Relaxed structures: F-43m ZnS(110) on Immm CsS(101)

6 cells of ZnS(110) on 3 of CsS(101), with [1-12] along [11-1]; the film is strained by −3.5% and −4.5% in the plane and +3.3% along its normal. The learned potential PET-MAD placed the film on the substrate, for up to three pairs of terminations. DFT then relaxed up to 6 Å on each side of the interface, with the rest of the substrate held and the rest of the film rigid, and the same atoms of each slab alone.

The interface (30 Cs, 90 S and 60 Zn atoms), relaxed in r2SCAN+rVV10:
180
Lattice="6.3054 0 0 0.1746 17.8952 0 0 0 56" pbc="T T F"
Cs 5.936 4.771 7.529
Cs 3.893 10.736 7.529
Cs 1.849 16.701 7.529
S 1.467 2.15 8.648
S 2.705 3.867 8.633
S 5.729 8.115 8.648
S 0.661 9.832 8.633
S 3.685 14.08 8.648
S 4.923 15.797 8.633
Cs 4.609 1.216 9.8
Cs 2.565 7.181 9.8
Cs 0.522 13.146 9.8
Cs 1.7 3.295 11.896
Cs 5.962 9.26 11.896
Cs 3.918 15.225 11.896
S 3.603 0.637 13.079
S 4.827 2.35 13.079
S 1.56 6.602 13.079
S 2.784 8.315 13.079
S 5.821 12.567 13.079
S 0.74 14.28 13.079
Cs 4.69 5.659 14.254
Cs 2.647 11.624 14.254
Cs 0.603 17.589 14.254
Cs 3.785 1.801 16.347
Cs 1.741 7.766 16.347
Cs 6.003 13.731 16.347
S 0.61 0.858 17.523
S 3.648 5.11 17.523
S 4.872 6.823 17.523
S 1.604 11.075 17.523
S 2.828 12.788 17.523
S 5.866 17.04 17.523
Cs 0.473 4.167 18.698
Cs 4.735 10.132 18.698
Cs 2.691 16.097 18.698
Cs 5.873 0.309 20.791
Cs 3.829 6.274 20.791
Cs 1.786 12.239 20.791
S 5.736 3.618 21.967
S 0.655 5.331 21.967
S 3.692 9.583 21.967
S 4.916 11.296 21.967
S 1.649 15.548 21.967
S 2.873 17.261 21.967
Cs 0.531 8.661 23.14
Cs 2.548 2.667 23.164
Cs 4.77 14.598 23.2
Cs 5.966 4.761 25.262
Cs 3.935 10.723 25.268
Cs 1.847 16.652 25.282
S 2.81 3.809 26.409
S 5.88 8.061 26.388
S 1.526 2.141 26.544
S 0.749 9.807 26.491
S 3.741 13.976 26.494
S 4.959 15.7 26.516
Cs 4.662 1.121 27.305
Cs 2.699 7.152 27.267
Cs 0.556 13.08 27.561
S 6.106 8.732 30.428
S 4.081 11.757 30.394
S 1.995 14.75 30.444
S 6.237 17.737 30.448
S 4.008 2.807 30.45
S 1.902 5.791 30.468
Zn 5.996 1.989 31.034
Zn 3.878 4.944 31.026
Zn 6.026 10.865 31.018
Zn 3.98 13.904 30.965
Zn 1.901 16.891 31.017
Zn 1.76 7.929 31.085
Zn 3.139 2.184 32.487
Zn 1.035 5.173 32.51
Zn 5.262 8.149 32.483
Zn 3.209 11.155 32.45
Zn 1.123 14.118 32.48
Zn 5.362 17.097 32.478
S 0.963 2.889 32.643
S 5.161 5.861 32.631
S 3.089 8.864 32.63
S 1.018 11.825 32.596
S 5.247 14.808 32.601
S 3.185 17.794 32.624
S 4.073 2.864 34.524
S 1.994 5.86 34.528
S 6.216 8.835 34.517
S 4.149 11.814 34.506
S 2.076 14.791 34.514
S 6.31 17.773 34.515
Zn 6.242 2.159 34.577
Zn 4.161 5.146 34.58
Zn 2.085 8.144 34.578
Zn 6.327 11.12 34.563
Zn 4.253 14.097 34.565
Zn 2.178 17.073 34.575
Zn 3.099 2.178 36.505
S 0.933 2.884 36.505
Zn 1.026 5.16 36.505
S 5.166 5.866 36.505
Zn 5.259 8.143 36.505
S 3.093 8.849 36.505
Zn 3.186 11.125 36.505
S 1.02 11.831 36.505
Zn 1.113 14.108 36.505
S 5.253 14.814 36.505
Zn 5.346 17.09 36.505
S 3.18 17.796 36.505
Zn 6.251 2.178 38.466
S 4.086 2.884 38.466
Zn 4.179 5.16 38.466
S 2.013 5.866 38.466
Zn 2.106 8.143 38.466
S 6.246 8.849 38.466
Zn 6.339 11.125 38.466
S 4.173 11.831 38.466
Zn 4.266 14.108 38.466
S 2.1 14.814 38.466
Zn 2.193 17.09 38.466
S 6.333 17.796 38.466
Zn 3.099 2.178 40.427
S 0.933 2.884 40.427
Zn 1.026 5.16 40.427
S 5.166 5.866 40.427
Zn 5.259 8.143 40.427
S 3.093 8.849 40.427
Zn 3.186 11.125 40.427
S 1.02 11.831 40.427
Zn 1.113 14.108 40.427
S 5.253 14.814 40.427
Zn 5.346 17.09 40.427
S 3.18 17.796 40.427
Zn 6.251 2.178 42.388
S 4.086 2.884 42.389
Zn 4.179 5.16 42.388
S 2.013 5.866 42.389
Zn 2.106 8.143 42.388
S 6.246 8.849 42.389
Zn 6.339 11.125 42.388
S 4.173 11.831 42.389
Zn 4.266 14.108 42.388
S 2.1 14.814 42.389
Zn 2.193 17.09 42.388
S 6.333 17.796 42.389
Zn 3.082 2.168 44.312
Zn 1.009 5.151 44.312
Zn 5.242 8.133 44.312
Zn 3.169 11.116 44.312
Zn 1.096 14.098 44.312
Zn 5.329 17.081 44.312
S 0.911 2.87 44.376
S 5.144 5.852 44.376
S 3.071 8.835 44.376
S 0.998 11.818 44.376
S 5.231 14.8 44.376
S 3.158 17.782 44.376
S 4.089 2.89 46.26
S 2.016 5.872 46.26
S 6.249 8.855 46.26
S 4.176 11.837 46.26
S 2.103 14.82 46.26
S 6.336 17.802 46.26
Zn 6.263 2.192 46.408
Zn 4.191 5.175 46.408
Zn 2.118 8.157 46.408
Zn 6.351 11.14 46.408
Zn 4.278 14.122 46.408
Zn 2.205 17.105 46.408
Zn 2.785 1.958 47.831
Zn 0.713 4.941 47.831
Zn 4.946 7.923 47.831
Zn 2.873 10.906 47.831
Zn 0.8 13.888 47.831
Zn 5.033 16.871 47.831
S 0.834 2.815 48.438
S 5.067 5.797 48.438
S 2.994 8.78 48.438
S 0.921 11.762 48.438
S 5.154 14.745 48.438
S 3.081 17.727 48.438

The strained slab of F-43m ZnS(110) alone (60 S and 60 Zn atoms), relaxed in r2SCAN+rVV10:
120
Lattice="6.3054 0 0 0.1746 17.8952 0 0 0 32" pbc="T T F"
S 3.993 2.819 6.994
S 1.92 5.802 6.994
S 6.152 8.784 6.994
S 4.08 11.766 6.994
S 2.008 14.748 6.994
S 6.241 17.731 6.994
Zn 5.952 1.968 7.603
Zn 3.879 4.951 7.603
Zn 1.806 7.934 7.602
Zn 6.039 10.916 7.602
Zn 3.967 13.898 7.603
Zn 1.894 16.881 7.602
Zn 3.122 2.199 9.034
Zn 1.049 5.182 9.034
Zn 5.282 8.165 9.034
Zn 3.21 11.147 9.034
Zn 1.137 14.129 9.034
Zn 5.37 17.111 9.034
S 0.945 2.895 9.183
S 5.178 5.878 9.183
S 3.105 8.86 9.183
S 1.033 11.843 9.183
S 5.266 14.825 9.183
S 3.193 17.808 9.183
Zn 6.244 2.174 11.131
S 4.071 2.875 11.072
Zn 4.171 5.157 11.131
S 1.998 5.857 11.072
Zn 2.099 8.14 11.131
S 6.231 8.84 11.072
Zn 6.332 11.122 11.131
S 4.159 11.822 11.072
Zn 4.259 14.105 11.131
S 2.086 14.805 11.072
Zn 2.186 17.087 11.131
S 6.319 17.787 11.072
Zn 3.107 2.185 13.06
S 0.942 2.891 13.061
Zn 1.035 5.167 13.06
S 5.175 5.873 13.061
Zn 5.267 8.15 13.06
S 3.102 8.856 13.061
Zn 3.195 11.132 13.06
S 1.029 11.838 13.061
Zn 1.122 14.115 13.06
S 5.262 14.821 13.061
Zn 5.355 17.098 13.06
S 3.189 17.804 13.061
Zn 6.26 2.185 15.022
S 4.095 2.891 15.022
Zn 4.187 5.167 15.022
S 2.022 5.873 15.022
Zn 2.115 8.15 15.022
S 6.255 8.856 15.022
Zn 6.347 11.132 15.022
S 4.182 11.838 15.022
Zn 4.275 14.115 15.022
S 2.109 14.821 15.022
Zn 2.202 17.098 15.022
S 6.342 17.804 15.022
Zn 3.107 2.185 16.983
S 0.942 2.891 16.983
Zn 1.035 5.167 16.983
S 5.175 5.873 16.983
Zn 5.267 8.15 16.983
S 3.102 8.856 16.983
Zn 3.195 11.132 16.983
S 1.029 11.838 16.983
Zn 1.122 14.115 16.983
S 5.262 14.821 16.983
Zn 5.355 17.098 16.983
S 3.189 17.804 16.983
Zn 6.26 2.185 18.944
S 4.095 2.891 18.944
Zn 4.187 5.167 18.944
S 2.022 5.873 18.944
Zn 2.115 8.15 18.944
S 6.255 8.856 18.944
Zn 6.347 11.132 18.944
S 4.182 11.838 18.944
Zn 4.275 14.115 18.944
S 2.109 14.821 18.944
Zn 2.202 17.098 18.944
S 6.342 17.804 18.944
Zn 3.09 2.175 20.868
S 0.92 2.877 20.931
Zn 1.018 5.158 20.868
S 5.152 5.86 20.931
Zn 5.25 8.14 20.868
S 3.08 8.842 20.931
Zn 3.178 11.123 20.868
S 1.007 11.825 20.931
Zn 1.105 14.106 20.868
S 5.24 14.807 20.931
Zn 5.338 17.088 20.868
S 3.167 17.79 20.931
S 4.098 2.897 22.815
S 2.025 5.88 22.815
S 6.258 8.862 22.815
S 4.185 11.845 22.815
S 2.112 14.827 22.815
S 6.345 17.81 22.815
Zn 6.272 2.2 22.964
Zn 4.2 5.182 22.964
Zn 2.127 8.165 22.964
Zn 6.36 11.147 22.964
Zn 4.287 14.13 22.964
Zn 2.214 17.112 22.964
Zn 2.794 1.966 24.387
Zn 0.722 4.948 24.387
Zn 4.954 7.931 24.387
Zn 2.882 10.913 24.387
Zn 0.809 13.896 24.387
Zn 5.042 16.878 24.387
S 0.843 2.822 24.994
S 5.075 5.805 24.994
S 3.003 8.787 24.994
S 0.93 11.77 24.994
S 5.163 14.752 24.994
S 3.09 17.735 24.994
